Relaxed structures from a DFT study of N2 adsorbed on hydroxylated α-Al2O3(0001), with 15.3 bridging OH per nm²

They can include metastable forms and reference structures, such as a clean host or a free molecule. Learned potentials proposed many of the starting structures, and made any amorphous part.

A slab (Al49H21N2O84), relaxed in r2SCAN+rVV10 with the first 35 atoms held:
156
Lattice="12.5758 0 0 -6.2879 10.891 0 0 0 24" pbc="T T F"
Al 0.001 0 5
Al 8.085 1.556 5
Al 3.594 3.112 5
Al -0.897 4.668 5
Al 7.187 6.224 5
Al 2.696 7.78 5
Al -1.796 9.335 5
O 11.002 0.59 5.137
O 1.299 1.069 5.137
O 3.871 1.453 5.137
O 6.511 2.146 5.137
O 9.383 2.625 5.137
O -0.621 3.009 5.137
O 2.019 3.702 5.137
O 4.892 4.181 5.137
O 7.464 4.565 5.137
O -2.472 5.258 5.137
O 0.401 5.737 5.137
O 2.972 6.121 5.137
O 5.612 6.814 5.137
O -4.091 7.293 5.137
O -1.519 7.677 5.137
O 1.121 8.369 5.137
O 3.994 8.848 5.137
O 6.565 9.233 5.137
O -3.37 9.925 5.137
O -0.498 10.404 5.137
O 2.074 10.789 5.137
Al 5.391 1.038 6.002
Al 0.899 2.594 6.002
Al 8.984 4.149 6.002
Al 4.492 5.705 6.002
Al 0.001 7.261 6.002
Al -4.49 8.817 6.002
Al 3.594 10.373 6.002
Al 2.696 0.519 6.281
Al 10.78 2.075 6.281
Al 6.289 3.631 6.281
Al 1.797 5.187 6.281
Al -2.694 6.743 6.281
Al 5.39 8.299 6.281
Al 0.899 9.854 6.281
O 4.276 0.066 7.281
O 6.789 0.559 7.278
O 9.598 0.933 7.279
O -0.216 1.621 7.281
O 2.297 2.115 7.278
O 5.107 2.489 7.279
O 7.869 3.177 7.281
O 10.382 3.671 7.278
O 0.615 4.045 7.279
O 3.377 4.733 7.28
O 5.891 5.227 7.278
O 8.7 5.601 7.279
O -1.114 6.289 7.281
O 1.399 6.783 7.279
O 4.208 7.157 7.279
O 6.97 7.845 7.281
O -3.092 8.338 7.278
O -0.283 8.712 7.279
O 2.478 9.4 7.281
O 4.992 9.895 7.278
O -4.775 10.268 7.279
Al 8.086 1.554 8.151
Al 3.595 3.11 8.151
Al -0.897 4.666 8.151
Al 7.188 6.222 8.151
Al 2.697 7.778 8.151
Al -1.795 9.334 8.15
Al -6.287 10.89 8.151
Al 5.387 1.038 8.611
Al 0.896 2.594 8.611
Al 8.98 4.15 8.611
Al 4.489 5.706 8.611
Al -0.002 7.262 8.611
Al -4.494 8.818 8.611
Al 3.591 10.374 8.612
O 8.36 0.121 9.464
O 11.186 0.478 9.468
O 1.112 0.965 9.466
O 3.868 1.677 9.463
O 6.695 2.034 9.468
O 9.197 2.521 9.466
O -0.622 3.233 9.464
O 2.203 3.59 9.468
O 4.706 4.076 9.466
O 7.462 4.789 9.464
O -2.289 5.145 9.468
O 0.214 5.633 9.466
O 2.971 6.345 9.462
O 5.796 6.702 9.467
O 8.298 7.188 9.466
O -1.521 7.9 9.464
O 1.304 8.257 9.47
O 3.807 8.744 9.466
O 6.563 9.456 9.463
O -3.187 9.813 9.467
O -0.684 10.3 9.466
Al 2.696 0.518 10.387
Al 10.781 2.074 10.387
Al 6.289 3.629 10.386
Al 1.798 5.185 10.385
Al -2.694 6.741 10.386
Al 5.392 8.297 10.386
Al 0.899 9.853 10.388
Al 12.554 0.021 10.722
Al 8.063 1.576 10.723
Al 3.571 3.132 10.722
Al -0.919 4.688 10.722
Al 7.164 6.244 10.722
Al 2.674 7.8 10.723
Al -1.819 9.356 10.721
O 6.939 0.443 11.611
H 4.82 0.602 11.649
O 9.604 1.1 11.568
O -0.423 1.542 11.628
O 2.446 2 11.609
O 5.113 2.654 11.567
O 7.662 3.098 11.628
O -2.043 3.556 11.612
O 0.621 4.214 11.57
O 3.172 4.654 11.627
O 6.039 5.111 11.61
H 3.927 5.266 11.647
O 8.705 5.767 11.569
O -1.321 6.211 11.624
O 1.555 6.665 11.613
H -0.571 6.83 11.637
O 4.216 7.323 11.567
O 6.764 7.765 11.628
O -2.944 8.224 11.609
H 7.517 8.38 11.648
O -0.279 8.88 11.572
O 2.272 9.321 11.63
O 5.142 9.779 11.61
O -4.769 10.435 11.567
O -2.22 10.877 11.627
H 0.331 2.157 11.65
H 8.414 3.713 11.65
H 3.025 9.936 11.65
H 7.337 0.158 12.437
H 2.838 1.716 12.438
H -1.643 3.268 12.435
H 6.435 4.825 12.436
H 1.968 6.362 12.425
H -2.55 7.947 12.44
H 5.538 9.493 12.436
H 9.772 1.36 12.473
H 5.28 2.911 12.473
H 0.788 4.476 12.476
H 8.87 6.032 12.473
H 4.384 7.58 12.473
H -0.131 9.162 12.474
H -4.599 10.691 12.473
N 0.232 6.415 14.462
N -0.32 7.357 14.506

A slab (Al49H21N2O84), relaxed in r2SCAN+rVV10 with the first 35 atoms held:
156
Lattice="12.5758 0 0 -6.2879 10.891 0 0 0 24" pbc="T T F"
Al 0.001 0 5
Al 8.085 1.556 5
Al 3.594 3.112 5
Al -0.897 4.668 5
Al 7.187 6.224 5
Al 2.696 7.78 5
Al -1.796 9.335 5
O 11.002 0.59 5.137
O 1.299 1.069 5.137
O 3.871 1.453 5.137
O 6.511 2.146 5.137
O 9.383 2.625 5.137
O -0.621 3.009 5.137
O 2.019 3.702 5.137
O 4.892 4.181 5.137
O 7.464 4.565 5.137
O -2.472 5.258 5.137
O 0.401 5.737 5.137
O 2.972 6.121 5.137
O 5.612 6.814 5.137
O -4.091 7.293 5.137
O -1.519 7.677 5.137
O 1.121 8.369 5.137
O 3.994 8.848 5.137
O 6.565 9.233 5.137
O -3.37 9.925 5.137
O -0.498 10.404 5.137
O 2.074 10.789 5.137
Al 5.391 1.038 6.002
Al 0.899 2.594 6.002
Al 8.984 4.149 6.002
Al 4.492 5.705 6.002
Al 0.001 7.261 6.002
Al -4.49 8.817 6.002
Al 3.594 10.373 6.002
Al 2.696 0.519 6.281
Al 10.78 2.075 6.281
Al 6.289 3.631 6.281
Al 1.797 5.187 6.281
Al -2.694 6.743 6.281
Al 5.39 8.299 6.281
Al 0.899 9.854 6.281
O 4.276 0.066 7.281
O 6.789 0.559 7.278
O 9.598 0.933 7.279
O -0.216 1.621 7.281
O 2.297 2.115 7.278
O 5.107 2.489 7.279
O 7.869 3.177 7.281
O 10.382 3.671 7.278
O 0.615 4.045 7.279
O 3.377 4.733 7.281
O 5.89 5.227 7.278
O 8.7 5.601 7.279
O -1.114 6.289 7.28
O 1.399 6.783 7.278
O 4.208 7.156 7.279
O 6.97 7.845 7.281
O -3.092 8.338 7.278
O -0.283 8.712 7.279
O 2.479 9.401 7.281
O 4.992 9.894 7.278
O -4.774 10.268 7.279
Al 8.086 1.555 8.151
Al 3.595 3.11 8.151
Al -0.897 4.667 8.15
Al 7.188 6.222 8.151
Al 2.696 7.778 8.151
Al -1.795 9.334 8.151
Al -6.287 10.89 8.151
Al 5.388 1.038 8.611
Al 0.896 2.594 8.611
Al 8.98 4.15 8.611
Al 4.489 5.706 8.612
Al -0.002 7.262 8.611
Al -4.494 8.818 8.611
Al 3.591 10.373 8.612
O 8.36 0.121 9.464
O 11.186 0.478 9.468
O 1.112 0.965 9.466
O 3.869 1.677 9.462
O 6.695 2.034 9.467
O 9.197 2.521 9.466
O -0.623 3.233 9.464
O 2.202 3.589 9.47
O 4.705 4.076 9.466
O 7.462 4.789 9.463
O -2.288 5.146 9.467
O 0.214 5.632 9.466
O 2.97 6.344 9.464
O 5.796 6.702 9.468
O 8.298 7.188 9.466
O -1.521 7.9 9.463
O 1.305 8.257 9.468
O 3.807 8.744 9.466
O 6.564 9.456 9.464
O -3.186 9.813 9.467
O -0.684 10.3 9.466
Al 2.697 0.518 10.385
Al 10.78 2.073 10.387
Al 6.29 3.63 10.386
Al 1.798 5.185 10.388
Al -2.694 6.741 10.386
Al 5.391 8.297 10.387
Al 0.9 9.853 10.387
Al 12.555 0.02 10.723
Al 8.062 1.576 10.722
Al 3.572 3.132 10.723
Al -0.921 4.688 10.721
Al 7.164 6.244 10.722
Al 2.673 7.8 10.723
Al -1.818 9.355 10.722
O 6.938 0.443 11.61
H 4.825 0.599 11.647
O 9.604 1.1 11.569
O -0.423 1.544 11.625
O 2.452 1.997 11.611
H 0.328 2.162 11.638
O 5.114 2.655 11.567
O 7.662 3.098 11.628
O -2.045 3.556 11.609
H 8.415 3.712 11.648
O 0.619 4.213 11.572
O 3.171 4.653 11.63
O 6.04 5.111 11.61
H 3.924 5.268 11.65
O 8.706 5.767 11.567
O -1.321 6.209 11.627
O 1.549 6.666 11.612
H -0.569 6.825 11.649
O 4.215 7.324 11.568
O 6.764 7.766 11.628
O -2.944 8.223 11.609
H 7.517 8.38 11.649
O -0.277 8.878 11.567
O 2.272 9.321 11.629
O 5.143 9.78 11.612
O -4.768 10.437 11.569
O -2.218 10.877 11.627
H 3.025 9.936 11.65
H 7.334 0.157 12.436
H 2.863 1.696 12.426
H -1.651 3.279 12.44
H 6.436 4.825 12.436
H 1.949 6.381 12.437
H -2.55 7.939 12.437
H 5.543 9.491 12.436
H 9.767 1.367 12.473
H 5.283 2.911 12.473
H 0.767 4.498 12.474
H 8.875 6.023 12.473
H 4.382 7.583 12.473
H -0.11 9.135 12.473
H -4.596 10.693 12.476
N 1.179 1.786 14.47
N 0.577 2.697 14.508

A slab (Al49H21N2O84), relaxed in r2SCAN+rVV10 with the first 35 atoms held:
156
Lattice="12.5758 0 0 -6.2879 10.891 0 0 0 24" pbc="T T F"
Al 0.001 0 5
Al 8.085 1.556 5
Al 3.594 3.112 5
Al -0.897 4.668 5
Al 7.187 6.224 5
Al 2.696 7.78 5
Al -1.796 9.335 5
O 11.002 0.59 5.137
O 1.299 1.069 5.137
O 3.871 1.453 5.137
O 6.511 2.146 5.137
O 9.383 2.625 5.137
O -0.621 3.009 5.137
O 2.019 3.702 5.137
O 4.892 4.181 5.137
O 7.464 4.565 5.137
O -2.472 5.258 5.137
O 0.401 5.737 5.137
O 2.972 6.121 5.137
O 5.612 6.814 5.137
O -4.091 7.293 5.137
O -1.519 7.677 5.137
O 1.121 8.369 5.137
O 3.994 8.848 5.137
O 6.565 9.233 5.137
O -3.37 9.925 5.137
O -0.498 10.404 5.137
O 2.074 10.789 5.137
Al 5.391 1.038 6.002
Al 0.899 2.594 6.002
Al 8.984 4.149 6.002
Al 4.492 5.705 6.002
Al 0.001 7.261 6.002
Al -4.49 8.817 6.002
Al 3.594 10.373 6.002
Al 2.696 0.519 6.281
Al 10.78 2.075 6.281
Al 6.289 3.631 6.281
Al 1.797 5.187 6.281
Al -2.694 6.743 6.281
Al 5.39 8.299 6.281
Al 0.899 9.854 6.281
O 4.276 0.066 7.281
O 6.789 0.559 7.278
O 9.598 0.933 7.279
O -0.216 1.622 7.281
O 2.297 2.115 7.278
O 5.107 2.489 7.279
O 7.869 3.177 7.281
O 10.382 3.671 7.278
O 0.615 4.045 7.279
O 3.377 4.733 7.281
O 5.89 5.227 7.278
O 8.699 5.601 7.279
O -1.114 6.289 7.28
O 1.399 6.783 7.278
O 4.208 7.156 7.279
O 6.97 7.845 7.281
O -3.092 8.339 7.278
O -0.283 8.712 7.279
O 2.479 9.401 7.281
O 4.992 9.895 7.279
O -4.775 10.268 7.279
Al 0.002 -0.001 8.151
Al 8.086 1.555 8.151
Al 3.595 3.11 8.151
Al -0.897 4.667 8.15
Al 7.188 6.222 8.151
Al 2.696 7.778 8.151
Al -1.795 9.334 8.151
Al 5.388 1.038 8.611
Al 0.896 2.595 8.612
Al 8.98 4.15 8.611
Al 4.489 5.706 8.612
Al -0.002 7.262 8.612
Al -4.494 8.818 8.612
Al 3.591 10.374 8.612
O 8.36 0.121 9.464
O 11.186 0.479 9.469
O 1.113 0.966 9.467
O 3.869 1.677 9.463
O 6.695 2.034 9.467
O 9.197 2.521 9.466
O -0.622 3.233 9.464
O 2.201 3.589 9.472
O 4.706 4.075 9.466
O 7.462 4.789 9.464
O -2.288 5.146 9.467
O 0.214 5.633 9.466
O 2.97 6.345 9.464
O 5.796 6.702 9.469
O 8.298 7.188 9.466
O -1.521 7.9 9.463
O 1.305 8.258 9.468
O 3.807 8.744 9.467
O 6.564 9.457 9.464
O -3.187 9.813 9.468
O -0.684 10.3 9.466
Al 2.697 0.518 10.385
Al 10.781 2.074 10.388
Al 6.29 3.63 10.387
Al 1.798 5.186 10.389
Al -2.694 6.741 10.387
Al 5.391 8.298 10.387
Al 0.9 9.853 10.387
Al 12.555 0.022 10.723
Al 8.063 1.576 10.722
Al 3.572 3.132 10.722
Al -0.92 4.688 10.72
Al 7.164 6.244 10.723
Al 2.673 7.8 10.723
Al -1.818 9.355 10.722
O 6.938 0.444 11.61
H 4.826 0.598 11.646
O 9.604 1.099 11.568
O -0.422 1.543 11.63
O 2.455 1.997 11.618
O 5.114 2.655 11.566
O 7.662 3.098 11.629
O -2.045 3.556 11.61
O 0.618 4.216 11.575
O 3.175 4.657 11.623
O 6.039 5.111 11.61
H 3.928 5.272 11.639
O 8.706 5.767 11.568
O -1.321 6.209 11.628
O 1.548 6.668 11.612
H -0.569 6.825 11.649
O 4.215 7.324 11.569
O 6.764 7.766 11.629
O -2.944 8.223 11.61
O -0.277 8.879 11.568
O 2.272 9.321 11.629
O 5.143 9.779 11.611
O -4.767 10.437 11.569
O -2.218 10.877 11.627
H 0.329 2.16 11.655
H 8.415 3.712 11.65
H 7.518 8.38 11.65
H 3.025 9.937 11.65
H 7.332 0.158 12.437
H 2.876 1.691 12.425
H -1.648 3.273 12.437
H 6.433 4.824 12.437
H 1.939 6.386 12.442
H -2.549 7.939 12.437
H 5.541 9.493 12.437
H 9.772 1.358 12.474
H 5.289 2.895 12.476
H 0.756 4.513 12.474
H 8.874 6.024 12.473
H 4.382 7.583 12.474
H -0.11 9.135 12.474
H -4.602 10.702 12.473
N 2.089 4.021 14.474
N 2.867 3.266 14.601

A slab (Al49H21N2O84), relaxed in r2SCAN+rVV10 with the first 35 atoms held:
156
Lattice="12.5758 0 0 -6.2879 10.891 0 0 0 24" pbc="T T F"
Al 0.001 0 5
Al 8.085 1.556 5
Al 3.594 3.112 5
Al -0.897 4.668 5
Al 7.187 6.224 5
Al 2.696 7.78 5
Al -1.796 9.335 5
O 11.002 0.59 5.137
O 1.299 1.069 5.137
O 3.871 1.453 5.137
O 6.511 2.146 5.137
O 9.383 2.625 5.137
O -0.621 3.009 5.137
O 2.019 3.702 5.137
O 4.892 4.181 5.137
O 7.464 4.565 5.137
O -2.472 5.258 5.137
O 0.401 5.737 5.137
O 2.972 6.121 5.137
O 5.612 6.814 5.137
O -4.091 7.293 5.137
O -1.519 7.677 5.137
O 1.121 8.369 5.137
O 3.994 8.848 5.137
O 6.565 9.233 5.137
O -3.37 9.925 5.137
O -0.498 10.404 5.137
O 2.074 10.789 5.137
Al 5.391 1.038 6.002
Al 0.899 2.594 6.002
Al 8.984 4.149 6.002
Al 4.492 5.705 6.002
Al 0.001 7.261 6.002
Al -4.49 8.817 6.002
Al 3.594 10.373 6.002
Al 2.696 0.519 6.281
Al 10.78 2.075 6.281
Al 6.289 3.631 6.281
Al 1.797 5.187 6.281
Al -2.694 6.743 6.281
Al 5.391 8.299 6.281
Al 0.899 9.854 6.281
O 4.275 0.066 7.28
O 6.789 0.559 7.278
O 9.598 0.933 7.279
O -0.216 1.621 7.281
O 2.297 2.115 7.278
O 5.106 2.489 7.279
O 7.869 3.177 7.281
O 10.382 3.671 7.278
O 0.615 4.045 7.279
O 3.377 4.733 7.28
O 5.891 5.227 7.278
O 8.7 5.601 7.279
O -1.114 6.289 7.281
O 1.399 6.783 7.278
O 4.208 7.156 7.279
O 6.97 7.845 7.281
O -3.092 8.338 7.278
O -0.283 8.712 7.279
O 2.478 9.401 7.281
O 4.992 9.895 7.278
O -4.774 10.268 7.279
Al 8.086 1.555 8.151
Al 3.595 3.111 8.151
Al -0.897 4.667 8.151
Al 7.188 6.222 8.151
Al 2.696 7.778 8.15
Al -1.795 9.334 8.151
Al -6.286 10.89 8.151
Al 5.388 1.039 8.611
Al 0.896 2.594 8.611
Al 8.981 4.151 8.612
Al 4.49 5.706 8.611
Al -0.002 7.262 8.611
Al -4.494 8.818 8.611
Al 3.591 10.374 8.611
O 8.359 0.122 9.463
O 11.185 0.478 9.468
O 1.112 0.965 9.466
O 3.868 1.677 9.463
O 6.694 2.034 9.468
O 9.197 2.521 9.466
O -0.622 3.233 9.464
O 2.203 3.59 9.468
O 4.705 4.076 9.466
O 7.462 4.789 9.464
O -2.288 5.146 9.468
O 0.214 5.633 9.466
O 2.97 6.344 9.463
O 5.797 6.702 9.468
O 8.299 7.188 9.466
O -1.521 7.9 9.464
O 1.303 8.256 9.47
O 3.808 8.743 9.465
O 6.564 9.456 9.463
O -3.187 9.813 9.467
O -0.684 10.3 9.466
Al 2.696 0.518 10.386
Al 10.781 2.074 10.387
Al 6.289 3.63 10.387
Al 1.798 5.186 10.384
Al -2.693 6.742 10.387
Al 5.391 8.297 10.387
Al 0.899 9.853 10.387
Al 12.554 0.021 10.723
Al 8.062 1.577 10.722
Al 3.571 3.132 10.722
Al -0.92 4.689 10.723
Al 7.164 6.244 10.722
Al 2.674 7.8 10.721
Al -1.818 9.355 10.721
O 6.937 0.445 11.61
H 4.821 0.601 11.648
O 9.604 1.1 11.568
O -0.423 1.542 11.628
O 2.446 1.999 11.61
H 0.331 2.156 11.65
O 5.112 2.656 11.567
O 7.662 3.098 11.629
O -2.044 3.555 11.61
H 8.414 3.713 11.65
O 0.622 4.213 11.568
O 3.172 4.654 11.627
O 6.039 5.112 11.609
H 3.927 5.266 11.646
O 8.706 5.767 11.568
O -1.321 6.21 11.63
O 1.555 6.666 11.617
O 4.215 7.323 11.567
O 6.764 7.765 11.628
O -2.943 8.223 11.61
H 7.517 8.38 11.649
O -0.278 8.882 11.573
O 2.276 9.326 11.619
O 5.141 9.779 11.61
H 3.028 9.942 11.637
O -4.768 10.434 11.567
O -2.219 10.877 11.627
H -0.569 6.826 11.655
H 7.324 0.161 12.441
H 2.842 1.714 12.436
H -1.646 3.269 12.436
H 6.433 4.827 12.437
H 1.976 6.358 12.424
H -2.546 7.939 12.437
H 5.536 9.491 12.436
H 9.771 1.361 12.473
H 5.28 2.912 12.473
H 0.787 4.476 12.473
H 8.874 6.026 12.473
H 4.387 7.567 12.476
H -0.131 9.163 12.476
H -4.599 10.691 12.473
N 1.316 8.724 14.477
N 2.168 8.06 14.634
